Relaxed point defects in SrNiTeO6 (P312)

Each is one defect in a periodic cell, named by the atoms that it adds and removes. Nearby atoms may have rearranged, and its site needn't be the most stable one. Unless it was free, the lattice is the bulk crystal's, which may come from another functional.

One O vacancy (Ni8O47Sr8Te8, net moment 2 μB), relaxed in r2SCAN+U:
71
Lattice="5.0121 8.6811 0 5.0121 -8.6811 0 0 0 -10.919" pbc="T T T"
O 4.006 -2.498 -10.4
O 1.793 -0.198 -10.092
O 3.938 1.552 -10.085
O 8.842 1.588 -10.138
O 6.326 -6.183 -10.05
O 6.727 -0.197 -10.049
O 6.368 2.643 -10.027
O 6.378 5.826 -9.97
O 6.564 -2.877 -9.93
O 8.932 -1.728 -9.934
O 4.193 4.198 -9.95
Ni 2.324 -1.602 -8.956
Te 2.377 1.27 -8.984
Te 7.301 1.316 -9.003
Ni 4.831 2.764 -8.96
Ni 4.836 -6.119 -8.931
Te 4.958 -2.945 -8.868
Ni 7.41 -1.556 -8.929
Te 4.846 5.646 -8.841
O 5.439 -4.537 -8.021
O 3.125 -0.22 -8.018
O 3.354 -2.842 -7.882
O 5.845 -1.624 -7.882
O 8.016 -0.12 -7.937
O 5.731 1.484 -7.926
O 8.31 2.542 -7.909
O 3.323 2.564 -7.912
O 8.229 -2.801 -7.818
O 0.913 1.423 -7.784
O 5.434 4.114 -7.83
O 5.788 6.813 -7.699
Sr 7.343 -4.56 -6.228
Sr 9.83 -0.154 -6.21
Sr 4.808 -0.08 -6.186
Sr 7.35 4.216 -6.23
O 6.44 -2.854 -4.554
O 3.865 -1.771 -4.565
O 1.705 -0.181 -4.555
O 6.733 -0.184 -4.555
O 3.887 1.528 -4.554
O 6.342 -6.101 -4.531
O 4.215 -4.524 -4.545
O 8.882 -1.766 -4.536
O 8.917 1.515 -4.53
O 6.35 2.568 -4.544
O 4.206 4.156 -4.539
O 6.429 5.829 -4.539
Ni 4.814 -5.93 -3.461
Te 4.846 -3.042 -3.49
Ni 2.33 -1.598 -3.493
Ni 7.348 -1.597 -3.484
Te 2.302 1.298 -3.477
Te 7.324 1.298 -3.466
Ni 4.818 2.737 -3.474
Te 4.835 5.633 -3.477
O 5.729 -7.179 -2.403
O 5.435 -4.514 -2.386
O 3.25 -2.821 -2.431
O 8.259 -2.834 -2.404
O 5.812 -1.76 -2.43
O 2.938 -0.183 -2.425
O 7.956 -0.185 -2.412
O 5.717 1.471 -2.415
O 3.286 2.565 -2.413
O 8.285 2.589 -2.398
O 5.44 4.149 -2.398
O 5.822 6.898 -2.405
Sr 7.313 4.297 -0.763
Sr 7.407 -4.524 -0.737
Sr 4.773 -0.253 -0.747
Sr 9.853 -0.159 -0.744
